Relaxed structures: R-3m MoB2(10-14) on F-43m ZnS(100)

5 cells of MoB2(10-14) on 8 of ZnS(100), with [20-2-1] along [01-1]; the film is strained by +0.9% and −2.5% in the plane and +0.5% along its normal. The learned potential PET-MAD placed the film on the substrate, for up to three pairs of terminations. DFT then relaxed up to 6 Å on each side of the interface, with the rest of the substrate held and the rest of the film rigid, and the same atoms of each slab alone.

The interface (100 B, 50 Mo, 56 S and 56 Zn atoms), relaxed in r2SCAN+rVV10:
262
Lattice="0 7.595 0 -15.19 0 0 0 0 43.2" pbc="T T F"
S -7.599 1.899 6.535
S -0.004 1.899 6.535
S -11.397 5.696 6.535
S -3.802 5.696 6.535
Zn -7.599 0.452 8.144
Zn -0.004 0.452 8.144
Zn -7.597 3.349 8.143
Zn -0.002 3.349 8.143
Zn -11.396 4.25 8.144
Zn -3.801 4.25 8.144
Zn -11.395 7.146 8.143
Zn -3.8 7.146 8.143
S -13.294 0.003 9.406
S -9.5 0.003 9.408
S -5.699 0.003 9.406
S -1.905 0.003 9.408
S -13.297 3.801 9.408
S -9.496 3.8 9.406
S -5.702 3.801 9.408
S -1.901 3.8 9.406
Zn -13.268 1.902 10.76
Zn -9.522 1.902 10.762
Zn -5.673 1.902 10.76
Zn -1.927 1.902 10.762
Zn -13.32 5.699 10.762
Zn -9.471 5.699 10.76
Zn -5.725 5.699 10.762
Zn -1.876 5.699 10.76
S -11.395 1.899 12.117
S -7.598 1.899 12.088
S -3.8 1.899 12.117
S -0.003 1.899 12.088
S -11.395 5.696 12.088
S -7.598 5.697 12.117
S -3.8 5.696 12.088
S -0.003 5.697 12.117
Zn -11.393 0 13.443
Zn -7.595 0 13.443
Zn -3.798 0 13.443
Zn 0 0 13.443
Zn -11.393 3.798 13.443
Zn -7.595 3.798 13.443
Zn -3.798 3.798 13.443
Zn 0 3.798 13.443
S -13.291 0 14.786
S -9.494 0 14.786
S -5.696 0 14.786
S -1.899 0 14.786
S -13.291 3.798 14.786
S -9.494 3.798 14.786
S -5.696 3.798 14.786
S -1.899 3.798 14.786
Zn -13.291 1.899 16.128
Zn -9.494 1.899 16.128
Zn -5.696 1.899 16.128
Zn -1.899 1.899 16.128
Zn -13.291 5.696 16.128
Zn -9.494 5.696 16.128
Zn -5.696 5.696 16.128
Zn -1.899 5.696 16.128
S -11.393 1.899 17.471
S -7.595 1.899 17.471
S -3.798 1.899 17.471
S 0 1.899 17.471
S -11.393 5.696 17.471
S -7.595 5.696 17.471
S -3.798 5.696 17.471
S 0 5.696 17.471
Zn -11.393 0 18.814
Zn -7.595 0 18.814
Zn -3.798 0 18.814
Zn 0 0 18.814
Zn -11.393 3.798 18.814
Zn -7.595 3.798 18.814
Zn -3.798 3.798 18.814
Zn 0 3.798 18.814
S -13.28 7.591 20.049
S -9.503 3.796 20.07
S -9.485 0.029 20.161
S -5.685 0.013 20.164
S -1.915 0.021 20.16
S -13.288 3.789 20.196
S -5.676 3.796 20.196
S -1.909 3.778 20.213
Zn -13.231 1.784 21.449
Zn -9.505 5.643 21.399
Zn -13.242 5.797 21.443
Zn -9.524 1.989 21.462
Zn -5.645 5.734 21.525
Zn -1.946 5.715 21.509
Zn -5.638 1.871 21.552
Zn -1.907 1.877 21.594
S -15.17 5.895 22.744
S -15.104 1.705 22.813
S -11.373 1.806 22.829
S -7.615 2.071 22.795
S -7.636 5.623 22.755
S -11.345 5.767 22.765
S -3.795 1.805 23.048
S -3.784 5.759 22.963
Zn -14.453 3.847 23.499
Zn -8.226 0.047 23.759
Zn -11.98 3.805 23.913
Zn -4.166 3.792 24.228
Zn -6.88 3.868 24.273
Zn -10.738 7.497 24.457
Zn -4.07 7.549 24.64
Zn -0.106 7.516 24.618
S -9.758 3.641 24.86
S -1.027 3.626 24.92
S -12.957 7.569 25.123
S -6.495 7.593 25.159
B -9.849 2.688 26.416
B -0.788 2.652 26.427
B -3.801 2.799 26.488
B -12.896 2.863 26.504
B -6.834 2.851 26.526
Mo -14.431 4.533 26.492
Mo -5.311 4.505 26.54
B -12.917 6.276 26.483
B -9.869 6.323 26.526
B -6.779 6.291 26.472
B -0.745 6.351 26.511
Mo -11.36 4.538 26.569
Mo -8.335 4.551 26.597
Mo -2.367 4.573 26.599
B -3.804 6.311 26.552
B -14.415 2.389 27.139
B -5.309 2.372 27.13
B -11.394 2.38 27.151
B -8.328 2.377 27.18
B -2.308 2.378 27.196
B -11.401 6.526 27.444
B -8.328 6.552 27.401
B -2.273 6.559 27.42
Mo -12.905 0.718 27.46
Mo -9.863 0.702 27.451
Mo -6.788 0.728 27.461
Mo -3.806 0.699 27.478
Mo -0.755 0.684 27.455
B -14.418 6.504 27.457
B -5.308 6.501 27.505
B -14.429 5.207 28.735
B -14.422 1.711 28.835
B -11.382 1.714 28.839
B -8.345 1.708 28.847
Mo -12.904 3.468 28.778
Mo -9.859 3.486 28.768
Mo -6.832 3.465 28.803
Mo -3.788 3.459 28.795
Mo -0.758 3.469 28.765
B -11.378 5.223 28.75
B -8.345 5.233 28.758
B -5.304 5.204 28.783
B -2.263 5.222 28.768
B -5.311 1.71 28.863
B -2.271 1.702 28.853
B -12.903 1.384 29.679
B -9.864 1.369 29.651
B -6.826 1.374 29.686
B -3.789 1.361 29.673
B -0.748 1.37 29.66
Mo -14.413 7.186 29.745
B -12.906 5.419 29.801
B -9.863 5.414 29.795
B -6.824 5.421 29.816
B -3.788 5.414 29.817
B -0.746 5.407 29.792
Mo -11.393 7.194 29.751
Mo -8.335 7.199 29.759
Mo -5.305 7.173 29.761
Mo -2.267 7.192 29.762
Mo -14.426 2.34 31.126
Mo -11.38 2.341 31.129
Mo -8.35 2.344 31.13
Mo -5.306 2.336 31.134
Mo -2.266 2.342 31.132
B -12.903 4.102 31.079
B -9.864 4.105 31.066
B -6.83 4.101 31.086
B -3.784 4.101 31.083
B -0.75 4.102 31.068
B -12.903 0.573 31.219
B -9.865 0.568 31.214
B -6.827 0.573 31.226
B -3.787 0.568 31.223
B -0.747 0.566 31.214
B -14.421 0.227 32.018
B -11.383 0.227 32.018
B -8.345 0.227 32.018
B -5.307 0.227 32.018
B -2.269 0.227 32.018
B -14.421 4.282 32.15
B -11.383 4.282 32.15
B -8.345 4.282 32.15
B -5.307 4.282 32.15
B -2.269 4.282 32.15
Mo -12.902 6.047 32.087
Mo -9.864 6.047 32.087
Mo -6.826 6.047 32.087
Mo -3.788 6.047 32.087
Mo -0.75 6.047 32.087
B -14.422 2.945 33.412
B -11.384 2.945 33.412
B -8.346 2.945 33.412
B -5.308 2.945 33.412
B -2.27 2.945 33.412
Mo -12.903 1.191 33.463
Mo -9.865 1.191 33.463
Mo -6.827 1.191 33.463
Mo -3.789 1.191 33.463
Mo -0.751 1.191 33.463
B -14.423 7.005 33.566
B -11.384 7.005 33.566
B -8.347 7.005 33.566
B -5.309 7.005 33.566
B -2.271 7.005 33.566
Mo -14.421 4.899 34.427
Mo -11.383 4.899 34.427
Mo -8.345 4.899 34.427
Mo -5.307 4.899 34.427
Mo -2.269 4.899 34.427
B -12.903 6.658 34.373
B -9.865 6.658 34.373
B -6.827 6.658 34.373
B -3.789 6.658 34.373
B -0.751 6.658 34.373
B -12.904 3.165 34.473
B -9.866 3.165 34.473
B -6.828 3.165 34.473
B -3.79 3.165 34.473
B -0.752 3.165 34.473
Mo -14.421 0.075 35.73
Mo -11.383 0.075 35.73
Mo -8.345 0.075 35.73
Mo -5.306 0.075 35.73
Mo -2.268 0.075 35.73
B -12.904 1.779 35.875
B -9.866 1.779 35.875
B -6.828 1.779 35.875
B -3.79 1.779 35.875
B -0.752 1.779 35.875
B -12.903 6.036 36.14
B -9.865 6.036 36.14
B -6.827 6.036 36.14
B -3.789 6.036 36.14
B -0.751 6.036 36.14
B -14.423 2.183 36.54
B -11.385 2.183 36.54
B -8.347 2.183 36.54
B -5.309 2.183 36.54
B -2.271 2.183 36.54
Mo -12.902 3.862 36.633
Mo -9.864 3.862 36.633
Mo -6.826 3.862 36.633
Mo -3.788 3.862 36.633
Mo -0.75 3.862 36.633
B -14.421 5.551 36.714
B -11.383 5.551 36.714
B -8.345 5.551 36.714
B -5.307 5.551 36.714
B -2.269 5.551 36.714

The strained slab of R-3m MoB2(10-14) alone (100 B and 50 Mo atoms), relaxed in r2SCAN+rVV10:
150
Lattice="0 7.595 0 -15.19 0 0 0 0 24" pbc="T T F"
B -12.887 2.843 6.865
B -9.849 2.843 6.865
B -6.811 2.843 6.865
B -3.773 2.843 6.865
B -0.735 2.843 6.865
Mo -14.406 4.555 6.98
Mo -11.368 4.555 6.98
Mo -8.33 4.555 6.98
Mo -5.292 4.555 6.98
Mo -2.254 4.555 6.98
B -12.887 6.229 7.038
B -9.849 6.229 7.038
B -6.811 6.229 7.038
B -3.773 6.229 7.038
B -0.735 6.229 7.038
B -14.406 2.333 7.364
B -11.368 2.333 7.364
B -8.33 2.333 7.364
B -5.292 2.333 7.364
B -2.254 2.333 7.364
B -14.406 6.603 7.755
B -11.368 6.603 7.755
B -8.33 6.603 7.755
B -5.292 6.603 7.755
B -2.254 6.603 7.755
Mo -12.887 0.74 7.879
Mo -9.849 0.74 7.879
Mo -6.811 0.74 7.879
Mo -3.773 0.74 7.879
Mo -0.735 0.74 7.879
B -14.406 5.229 9.129
B -11.368 5.229 9.129
B -8.33 5.229 9.129
B -5.292 5.229 9.129
B -2.254 5.229 9.129
B -14.406 1.74 9.226
B -11.368 1.74 9.226
B -8.33 1.74 9.226
B -5.292 1.74 9.226
B -2.254 1.74 9.226
Mo -12.887 3.482 9.185
Mo -9.849 3.482 9.185
Mo -6.811 3.482 9.185
Mo -3.773 3.482 9.185
Mo -0.735 3.482 9.185
B -12.887 1.363 10.025
B -9.849 1.363 10.025
B -6.811 1.363 10.025
B -3.773 1.363 10.025
B -0.735 1.363 10.025
B -12.886 5.423 10.187
B -9.848 5.423 10.187
B -6.811 5.423 10.187
B -3.772 5.423 10.187
B -0.735 5.423 10.187
Mo -14.406 7.19 10.166
Mo -11.368 7.19 10.166
Mo -8.33 7.19 10.166
Mo -5.292 7.19 10.166
Mo -2.254 7.19 10.166
Mo -14.406 2.348 11.511
Mo -11.368 2.348 11.511
Mo -8.33 2.348 11.511
Mo -5.292 2.348 11.511
Mo -2.254 2.348 11.511
B -12.887 4.109 11.458
B -9.849 4.109 11.458
B -6.811 4.109 11.458
B -3.773 4.109 11.458
B -0.735 4.109 11.458
B -12.887 0.59 11.604
B -9.849 0.59 11.604
B -6.811 0.59 11.604
B -3.773 0.59 11.604
B -0.735 0.59 11.604
B -14.406 0.234 12.4
B -11.368 0.234 12.4
B -8.33 0.234 12.4
B -5.292 0.234 12.4
B -2.254 0.234 12.4
B -14.406 4.288 12.531
B -11.367 4.288 12.531
B -8.329 4.288 12.531
B -5.292 4.288 12.531
B -2.253 4.288 12.531
Mo -12.887 6.053 12.469
Mo -9.849 6.053 12.469
Mo -6.811 6.053 12.469
Mo -3.773 6.053 12.469
Mo -0.735 6.053 12.469
Mo -12.887 1.198 13.845
Mo -9.849 1.198 13.845
Mo -6.811 1.198 13.845
Mo -3.773 1.198 13.845
Mo -0.735 1.198 13.845
B -14.406 2.952 13.793
B -11.368 2.952 13.793
B -8.33 2.952 13.793
B -5.292 2.952 13.793
B -2.254 2.952 13.793
B -14.407 7.012 13.948
B -11.369 7.012 13.948
B -8.331 7.012 13.948
B -5.293 7.012 13.948
B -2.255 7.012 13.948
Mo -14.405 4.905 14.808
Mo -11.367 4.905 14.808
Mo -8.329 4.905 14.808
Mo -5.291 4.905 14.808
Mo -2.253 4.905 14.808
B -12.887 6.665 14.754
B -9.85 6.665 14.754
B -6.811 6.665 14.754
B -3.774 6.665 14.754
B -0.736 6.665 14.754
B -12.888 3.172 14.855
B -9.85 3.172 14.855
B -6.812 3.172 14.855
B -3.774 3.172 14.855
B -0.736 3.172 14.855
Mo -14.405 0.082 16.112
Mo -11.367 0.082 16.112
Mo -8.329 0.082 16.112
Mo -5.291 0.082 16.112
Mo -2.253 0.082 16.112
B -12.888 1.785 16.256
B -9.85 1.785 16.256
B -6.812 1.785 16.256
B -3.774 1.785 16.256
B -0.736 1.785 16.256
B -12.887 6.043 16.521
B -9.849 6.043 16.521
B -6.811 6.043 16.521
B -3.773 6.043 16.521
B -0.735 6.043 16.521
B -14.407 2.189 16.921
B -11.369 2.189 16.921
B -8.331 2.189 16.921
B -5.293 2.189 16.921
B -2.255 2.189 16.921
Mo -12.886 3.869 17.014
Mo -9.848 3.869 17.014
Mo -6.81 3.869 17.014
Mo -3.772 3.869 17.014
Mo -0.734 3.869 17.014
B -14.405 5.558 17.096
B -11.367 5.558 17.096
B -8.329 5.558 17.096
B -5.291 5.558 17.096
B -2.253 5.558 17.096

The interface (100 B, 50 Mo, 56 S and 56 Zn atoms), relaxed in r2SCAN+rVV10:
262
Lattice="0 7.595 0 -15.19 0 0 0 0 43.2" pbc="T T F"
Zn -13.297 1.901 7.013
Zn -5.702 1.901 7.013
Zn -9.499 5.698 7.013
Zn -1.904 5.698 7.013
S -11.188 1.901 7.209
S -7.809 1.901 7.213
S -3.593 1.901 7.209
S -0.214 1.901 7.213
S -14.985 5.699 7.209
S -11.607 5.699 7.213
S -7.39 5.699 7.209
S -4.012 5.699 7.213
Zn -11.395 0.003 8.6
Zn -7.597 0.001 8.6
Zn -3.8 0.003 8.6
Zn -0.002 0.001 8.6
Zn -11.394 3.799 8.6
Zn -7.597 3.801 8.6
Zn -3.799 3.799 8.6
Zn -0.002 3.801 8.6
S -13.293 0.018 9.952
S -5.698 0.018 9.952
S -13.294 3.783 9.95
S -9.496 3.815 9.952
S -5.699 3.783 9.95
S -1.901 3.815 9.952
S -9.496 7.58 9.95
S -1.901 7.58 9.95
Zn -13.291 1.901 11.312
Zn -9.493 1.899 11.29
Zn -5.696 1.901 11.312
Zn -1.898 1.899 11.29
Zn -13.291 5.696 11.29
Zn -9.493 5.698 11.312
Zn -5.696 5.696 11.29
Zn -1.898 5.698 11.312
S -11.393 1.899 12.634
S -7.595 1.899 12.634
S -3.798 1.899 12.634
S 0 1.899 12.634
S -11.393 5.696 12.634
S -7.595 5.696 12.634
S -3.798 5.696 12.634
S 0 5.696 12.634
Zn -11.393 0 13.976
Zn -7.595 0 13.976
Zn -3.798 0 13.976
Zn 0 0 13.976
Zn -11.393 3.798 13.976
Zn -7.595 3.798 13.976
Zn -3.798 3.798 13.976
Zn 0 3.798 13.976
S -13.291 0 15.319
S -9.494 0 15.319
S -5.696 0 15.319
S -1.899 0 15.319
S -13.291 3.798 15.319
S -9.494 3.798 15.319
S -5.696 3.798 15.319
S -1.899 3.798 15.319
Zn -13.291 1.899 16.662
Zn -9.494 1.899 16.662
Zn -5.696 1.899 16.662
Zn -1.899 1.899 16.662
Zn -13.291 5.696 16.662
Zn -9.494 5.696 16.662
Zn -5.696 5.696 16.662
Zn -1.899 5.696 16.662
S -11.393 1.899 18.004
S -7.595 1.899 18.004
S -3.798 1.899 18.004
S 0 1.899 18.004
S -11.393 5.696 18.004
S -7.595 5.696 18.004
S -3.798 5.696 18.004
S 0 5.696 18.004
Zn -7.605 3.811 19.334
Zn -11.386 7.593 19.32
Zn -7.595 7.589 19.332
Zn -3.781 7.582 19.337
Zn -15.175 3.816 19.351
Zn -11.384 3.795 19.353
Zn -3.792 3.812 19.372
Zn 0.001 7.583 19.359
S -9.497 7.555 20.643
S -13.288 3.801 20.701
S -9.48 3.795 20.683
S -5.72 3.868 20.686
S -1.869 3.882 20.728
S -13.268 7.566 20.663
S -5.683 7.574 20.654
S -1.908 7.559 20.725
Zn -5.704 1.897 21.946
Zn -9.482 1.844 21.998
Zn -13.244 1.853 22.024
Zn -1.89 1.911 21.991
Zn -13.165 5.698 22.036
Zn -9.528 5.693 22.022
Zn -5.735 5.747 22.08
Zn -1.927 5.728 22.179
S -3.811 2.354 23.187
S -7.56 1.518 23.287
S -0.004 1.588 23.343
S -11.353 2.183 23.266
S -7.692 5.718 23.441
S -15.013 5.82 23.473
S -11.322 5.82 23.474
S -3.923 5.931 23.596
Zn -7.442 3.557 23.998
Zn -0.005 3.665 23.962
Zn -3.725 0.554 24.416
Zn -11.504 0.366 24.518
B -12.632 3.596 26.007
B -9.586 3.587 25.993
B -6.53 3.576 26.026
B -3.504 3.557 26.032
Mo -11.117 5.301 25.987
Mo -8.051 5.316 26.025
B -0.485 3.575 26.084
Mo -14.185 5.298 26.063
Mo -4.959 5.284 26.065
Mo -2.02 5.28 26.145
B -12.644 7.043 26.137
B -9.591 7.031 26.129
B -6.527 6.945 26.234
B -3.496 7.04 26.21
B -0.485 6.922 26.309
B -14.13 3.117 26.623
B -11.106 3.126 26.569
B -8.073 3.127 26.619
B -5.022 3.1 26.588
B -2 3.088 26.608
B -14.135 7.329 26.93
B -8.071 7.343 26.873
Mo -12.618 1.459 26.997
Mo -9.597 1.467 27.005
Mo -6.543 1.47 27.015
Mo -3.508 1.459 27.023
Mo -0.468 1.471 27.017
B -11.102 7.289 26.987
B -5.024 7.308 26.973
B -1.994 7.319 26.988
Mo -12.62 4.222 28.3
Mo -9.583 4.223 28.293
Mo -6.56 4.221 28.295
Mo -3.511 4.225 28.318
Mo -0.46 4.221 28.313
B -14.143 5.963 28.268
B -11.104 5.957 28.271
B -8.066 5.97 28.255
B -5.029 5.957 28.273
B -1.988 5.958 28.292
B -14.136 2.466 28.369
B -11.105 2.473 28.353
B -8.07 2.464 28.359
B -5.028 2.471 28.369
B -1.99 2.469 28.378
B -12.616 2.117 29.18
B -9.589 2.109 29.164
B -6.55 2.111 29.166
B -3.511 2.123 29.201
B -0.467 2.112 29.174
Mo -14.136 0.339 29.29
Mo -11.103 0.332 29.283
Mo -8.069 0.336 29.293
Mo -5.033 0.337 29.291
Mo -1.985 0.342 29.298
B -12.619 6.166 29.322
B -9.583 6.166 29.316
B -6.553 6.162 29.319
B -3.513 6.165 29.336
B -0.464 6.161 29.335
Mo -14.14 3.094 30.646
Mo -11.102 3.096 30.639
Mo -8.066 3.095 30.641
B -12.622 4.854 30.597
B -9.583 4.855 30.593
B -6.548 4.856 30.597
B -3.51 4.851 30.606
B -0.468 4.854 30.609
B -12.62 1.325 30.739
B -9.585 1.326 30.735
B -6.548 1.325 30.736
B -3.51 1.325 30.746
B -0.467 1.325 30.739
Mo -5.034 3.093 30.65
Mo -1.985 3.092 30.653
B -14.141 0.978 31.539
B -11.103 0.978 31.539
B -8.065 0.978 31.539
B -5.027 0.978 31.539
B -1.989 0.978 31.539
Mo -12.622 6.798 31.609
Mo -9.584 6.798 31.609
Mo -6.546 6.798 31.609
Mo -3.508 6.798 31.609
Mo -0.47 6.798 31.609
B -14.141 5.033 31.671
B -11.103 5.033 31.671
B -8.065 5.033 31.671
B -5.027 5.033 31.671
B -1.989 5.033 31.671
B -14.142 3.696 32.933
B -11.104 3.696 32.933
B -8.066 3.696 32.933
B -5.028 3.696 32.933
B -1.99 3.696 32.933
Mo -12.622 1.942 32.984
Mo -9.584 1.942 32.984
Mo -6.546 1.942 32.984
Mo -3.508 1.942 32.984
Mo -0.47 1.942 32.984
B -14.142 0.161 33.088
B -11.104 0.161 33.088
B -8.066 0.161 33.088
B -5.028 0.161 33.088
B -1.99 0.161 33.088
Mo -14.14 5.65 33.948
Mo -11.102 5.65 33.948
Mo -8.064 5.65 33.948
Mo -5.026 5.65 33.948
Mo -1.988 5.65 33.948
B -12.623 7.409 33.894
B -9.585 7.409 33.894
B -6.547 7.409 33.894
B -3.509 7.409 33.894
B -0.471 7.409 33.894
B -12.623 3.916 33.995
B -9.585 3.916 33.995
B -6.547 3.916 33.995
B -3.509 3.916 33.995
B -0.471 3.916 33.995
Mo -14.14 0.826 35.252
Mo -11.102 0.826 35.252
Mo -8.064 0.826 35.252
Mo -5.026 0.826 35.252
Mo -1.988 0.826 35.252
B -12.623 2.53 35.396
B -9.586 2.53 35.396
B -6.548 2.53 35.396
B -3.51 2.53 35.396
B -0.471 2.53 35.396
B -12.622 6.787 35.661
B -9.584 6.787 35.661
B -6.546 6.787 35.661
B -3.508 6.787 35.661
B -0.47 6.787 35.661
B -14.142 2.934 36.061
B -11.104 2.934 36.061
B -8.066 2.934 36.061
B -5.028 2.934 36.061
B -1.99 2.934 36.061
Mo -12.621 4.613 36.154
Mo -9.583 4.613 36.154
Mo -6.545 4.613 36.154
Mo -3.507 4.613 36.154
Mo -0.469 4.613 36.154
B -14.14 6.302 36.236
B -11.102 6.302 36.236
B -8.065 6.302 36.236
B -5.027 6.302 36.236
B -1.988 6.302 36.236
